Relaxed surfaces of SrMnO3 (P63/mmc)

Miller indices refer to the conventional cell with roughly a = 5.4 Å, c = 9.1 Å. A slab's termination, or an adsorbate's site, needn't be the most stable one. Unless it was free, the lattice is the bulk crystal's, which may come from another functional.

A (10-10) slab (12 Mn, 36 O and 12 Sr atoms), relaxed in r2SCAN with the first 24 atoms held:
60
Lattice="5.4396 0 0 0 9.0423 0 0 0 29.5325" pbc="T T F"
O 0 0 12.411
Sr 2.72 0 12.411
O 0 4.521 12.411
Sr 2.72 4.521 12.411
O 1.243 6.782 13.263
O 4.197 6.782 13.263
Sr 0 2.261 13.981
Mn 0 5.544 13.981
Mn 0 8.02 13.981
O 2.72 2.261 14.116
O 1.36 0 14.766
O 4.08 0 14.766
O 1.36 4.521 14.766
O 4.08 4.521 14.766
O 0 6.782 15.416
Mn 2.72 1.023 15.551
Mn 2.72 3.498 15.551
Sr 2.72 6.782 15.551
O 1.477 2.261 16.269
O 3.963 2.261 16.269
Sr 0 0 17.122
O 2.72 0 17.122
Sr 0 4.521 17.122
O 2.72 4.521 17.122
O 2.72 4.329 7.836
Sr 0 4.829 7.952
O 1.488 6.726 8.617
O 3.952 6.726 8.617
Mn 2.72 5.453 9.215
O 0 2.316 9.367
Sr 2.72 2.293 9.433
Mn 2.72 7.897 9.412
O 1.413 0.031 9.991
O 4.026 0.031 9.991
O 1.351 4.53 10.126
O 4.089 4.53 10.126
Mn 0 0.999 10.749
O 2.72 6.83 10.816
Mn 0 3.486 10.865
Sr 0 6.823 10.863
O 1.243 2.228 11.536
O 4.197 2.228 11.536
O 1.477 6.749 17.997
O 3.963 6.749 17.997
O 0 2.309 18.717
Sr 2.72 2.302 18.67
Mn 2.72 8.007 18.668
Mn 2.72 5.521 18.784
O 1.369 0.009 19.406
O 4.071 0.009 19.406
O 1.307 4.552 19.542
O 4.133 4.552 19.542
Mn 0 3.375 20.121
Sr 0 6.814 20.1
O 2.72 6.837 20.166
Mn 0 0.932 20.317
O 1.232 2.205 20.915
O 4.208 2.205 20.915
Sr 2.72 0.307 21.58
O 0 8.85 21.696

A (10-10) slab (12 Mn, 36 O and 12 Sr atoms), relaxed in r2SCAN with the first 20 atoms held:
60
Lattice="5.4396 0 0 0 9.0423 0 0 0 28.6799" pbc="T T F"
O 1.243 6.782 12.411
O 4.197 6.782 12.411
Sr 0 2.261 13.128
Mn 0 5.544 13.128
Mn 0 8.02 13.128
O 2.72 2.261 13.263
O 1.36 0 13.914
O 4.08 0 13.914
O 1.36 4.521 13.914
O 4.08 4.521 13.914
O 0 6.782 14.564
Mn 2.72 1.023 14.699
Mn 2.72 3.498 14.699
Sr 2.72 6.782 14.699
O 1.477 2.261 15.416
O 3.963 2.261 15.416
Sr 0 0 16.269
O 2.72 0 16.269
Sr 0 4.521 16.269
O 2.72 4.521 16.269
O 1.517 6.781 7.873
O 3.923 6.781 7.873
O 0 2.26 8.572
Mn 2.72 5.608 8.596
Mn 2.72 7.955 8.596
Sr 2.72 2.26 8.662
O 1.42 0.062 9.208
O 4.02 0.062 9.208
O 1.42 4.458 9.208
O 4.02 4.458 9.208
Mn 0 1.013 9.95
Sr 0 6.782 9.925
Mn 0 3.508 9.95
O 2.72 6.781 9.994
O 1.242 2.26 10.721
O 4.198 2.26 10.721
O 0 4.538 11.547
O 0 9.025 11.547
Sr 2.72 0.073 11.623
Sr 2.72 4.447 11.624
O 1.474 6.782 17.146
O 3.965 6.782 17.146
Sr 2.72 2.261 17.769
Mn 2.72 5.539 17.844
Mn 2.72 8.025 17.844
O 0 2.26 17.993
O 1.382 0.031 18.597
O 4.058 0.031 18.597
O 1.382 4.49 18.597
O 4.058 4.49 18.597
Sr 0 6.782 19.354
O 2.72 6.782 19.358
Mn 0 1.008 19.474
Mn 0 3.513 19.474
O 1.278 2.261 20.183
O 4.162 2.261 20.183
Sr 2.72 0.238 20.732
Sr 2.72 4.284 20.732
O 0 4.69 20.86
O 0 8.873 20.86

A (10-11) slab (12 Mn, 36 O and 12 Sr atoms), relaxed in r2SCAN with the first 24 atoms held:
60
Lattice="5.4396 0 0 2.7198 10.1959 0 0 0 27.9336" pbc="T T F"
Sr 2.72 1.833 11.878
O 5.44 1.833 11.878
O 4.08 6.931 11.878
O 6.8 6.931 11.878
Sr 2.72 9.299 12.226
O 5.44 9.236 12.346
Mn 5.44 7.475 13.047
Mn 5.44 2.015 13.743
O 1.243 3.444 13.679
O 4.197 3.444 13.679
O 1.36 0.745 13.967
O 4.08 0.745 13.967
Sr 2.72 5.843 13.967
O 5.44 5.843 13.967
Mn 5.44 9.671 14.191
O 4.197 8.242 14.255
O 6.683 8.242 14.255
Mn 5.44 4.21 14.887
O 5.44 2.449 15.588
Sr 2.72 2.387 15.708
O 1.36 4.754 16.056
O 4.08 4.754 16.056
Sr 2.72 9.852 16.056
O 5.44 9.852 16.056
O 4.459 9.119 8.003
O 5.571 1.078 8.145
Sr 2.764 1.148 8.247
Mn 3.078 9.602 8.96
O 1.507 5.564 9.572
O 3.972 5.56 9.585
O 1.428 2.884 9.724
O 4.027 2.857 9.699
Mn 2.727 4.183 9.728
Sr 5.482 7.664 9.703
O 2.719 7.997 9.786
Mn 5.426 1.659 9.949
O 4.254 0.184 10.001
O 1.307 0.285 10.196
Mn 2.739 6.404 10.695
Sr 5.453 4.524 11.522
O 2.734 4.563 11.474
Sr 5.45 7.124 16.349
O 2.729 7.012 16.515
Mn 2.745 5.316 17.261
O 4.023 1.202 17.749
O 1.5 1.295 17.945
Mn 5.408 10.044 17.919
Sr 5.506 3.744 18.087
O 6.765 8.732 18.088
O 4.068 8.788 18.121
O 2.744 3.621 18.155
O 4.011 6.091 18.448
Mn 2.715 7.488 18.447
O 6.905 6.057 18.466
Mn 3.062 2.04 19.01
Sr 5.463 0.186 19.726
O 2.815 0.268 19.788
Sr 5.454 7.544 19.912
O 4.419 2.497 19.988
O 2.712 7.888 20.206

A (10-12) slab (16 Mn, 48 O and 16 Sr atoms), relaxed in r2SCAN with the first 30 atoms held:
80
Lattice="5.4396 0 0 0 13.0588 0 0 0 28.4478" pbc="T T F"
Sr 0 10.092 12.049
O 2.72 9.995 12.143
Mn 2.72 8.102 12.244
Sr 0 6.261 12.593
O 2.72 6.261 12.593
O 0 12.791 12.593
Sr 2.72 12.791 12.593
Mn 2.72 4.42 12.942
O 2.72 2.527 13.043
Sr 0 2.43 13.137
O 1.477 8.442 13.633
O 3.963 8.442 13.633
Mn 2.72 9.817 14.03
O 1.36 4.562 14.224
O 4.08 4.562 14.224
O 1.36 11.091 14.224
O 4.08 11.091 14.224
Mn 0 12.366 14.418
O 1.243 0.682 14.814
O 4.197 0.682 14.814
Sr 2.72 6.694 15.311
O 0 6.596 15.405
Mn 0 4.704 15.505
O 0 2.862 15.855
Sr 2.72 2.862 15.855
Sr 0 9.392 15.855
O 2.72 9.392 15.855
Mn 0 1.021 16.204
O 0 12.187 16.305
Sr 2.72 12.09 16.399
O 5.425 4.627 7.34
Mn 5.416 6.18 7.91
O 3.716 11.351 7.983
O 4.14 7.44 8.302
O 1.229 7.467 8.293
O 5.324 0.31 8.841
Sr 2.695 0.425 8.914
Mn 5.08 11.482 9.04
Sr 2.655 9.456 9.171
O 2.722 3.128 9.324
O 5.408 9.674 9.344
Sr 5.425 3.237 9.476
Mn 5.404 7.844 9.638
O 5.423 5.837 9.701
Sr 2.698 5.807 9.926
O 1.208 11.85 10.269
O 4.135 11.883 10.504
Mn 0.029 0.164 10.751
O 1.376 1.42 10.917
O 4.058 7.926 10.936
O 4.102 1.456 10.962
O 1.332 7.922 10.952
Mn 2.729 2.732 11.097
O 1.469 4.102 11.539
O 3.964 4.111 11.537
O 1.244 5.012 16.911
O 4.188 5.022 16.909
Mn 0.01 6.392 17.351
O 1.339 1.198 17.511
O 4.052 1.202 17.496
O 1.382 7.668 17.485
O 4.096 7.704 17.53
Mn 2.749 8.96 17.697
O 1.416 10.299 17.944
O 3.927 10.332 18.179
Sr 5.418 3.316 18.522
O 2.703 3.287 18.747
Mn 2.684 1.28 18.81
Sr 2.705 5.887 18.972
O 0.002 5.995 19.124
O 2.688 12.509 19.104
Sr 5.374 12.726 19.277
Mn 2.36 10.701 19.408
Sr 5.415 8.699 19.534
O 2.605 8.814 19.607
O 1.42 1.683 20.146
O 3.949 1.656 20.155
Mn 2.696 2.944 20.538
O 0.996 10.831 20.465
O 2.706 4.497 21.108

A (11-20) slab (16 Mn, 48 O and 16 Sr atoms), relaxed in r2SCAN with the first 32 atoms held:
80
Lattice="9.0423 0 0 0 9.4217 0 0 0 26.2792" pbc="T T F"
Sr 0 0 11.78
Sr 4.521 0 11.78
O 2.261 1.705 11.78
Mn 1.023 3.141 11.78
Mn 3.498 3.141 11.78
Sr 6.782 3.141 11.78
O 0 4.711 11.78
O 4.521 4.711 11.78
Sr 2.261 6.281 11.78
Mn 5.544 6.281 11.78
Mn 8.02 6.281 11.78
O 6.782 7.716 11.78
O 2.261 3.858 13.023
O 6.782 5.563 13.023
O 0 2.355 13.14
O 4.521 2.355 13.14
O 0 7.066 13.14
O 4.521 7.066 13.14
O 6.782 0.853 13.257
O 2.261 8.569 13.257
O 0 0 14.5
O 4.521 0 14.5
Sr 2.261 1.57 14.5
Mn 5.544 1.57 14.5
Mn 8.02 1.57 14.5
O 6.782 3.006 14.5
Sr 0 4.711 14.5
Sr 4.521 4.711 14.5
O 2.261 6.416 14.5
Mn 1.023 7.851 14.5
Mn 3.498 7.851 14.5
Sr 6.782 7.851 14.5
O 6.767 0.837 7.928
O 2.246 8.585 7.928
O 4.274 2.47 7.954
O 8.795 6.952 7.954
Mn 5.431 1.62 8.932
Mn 0.909 7.802 8.932
O 0.03 0.065 9.116
Sr 2.316 1.394 9.142
O 6.783 3.013 9.083
O 2.262 6.409 9.083
Sr 6.837 8.027 9.142
O 4.552 9.357 9.116
Mn 7.894 1.496 9.19
Sr 4.473 4.567 9.207
Sr 8.994 4.855 9.207
Mn 3.373 7.926 9.19
O 0.087 2.451 10.266
O 4.608 6.97 10.266
O 6.883 0.832 10.467
O 4.562 2.319 10.52
O 2.286 3.857 10.502
O 6.807 5.565 10.502
O 0.041 7.103 10.52
O 2.362 8.589 10.467
O 6.807 0.854 15.778
O 0.041 2.392 15.759
O 2.362 3.878 15.812
O 6.883 5.543 15.812
O 4.562 7.03 15.759
O 2.286 8.568 15.778
O 4.608 2.259 16.013
O 0.087 7.162 16.013
Sr 8.994 0.144 17.073
Mn 3.373 3.215 17.089
Sr 6.837 3.316 17.137
Sr 2.316 6.105 17.137
Mn 7.894 6.207 17.089
Sr 4.473 9.278 17.073
O 2.262 1.698 17.196
O 4.552 4.646 17.164
O 0.03 4.776 17.164
O 6.783 7.724 17.196
Mn 0.909 3.091 17.347
Mn 5.431 6.33 17.347
O 8.795 2.241 18.326
O 4.274 7.181 18.326
O 2.246 3.874 18.351
O 6.767 5.548 18.351
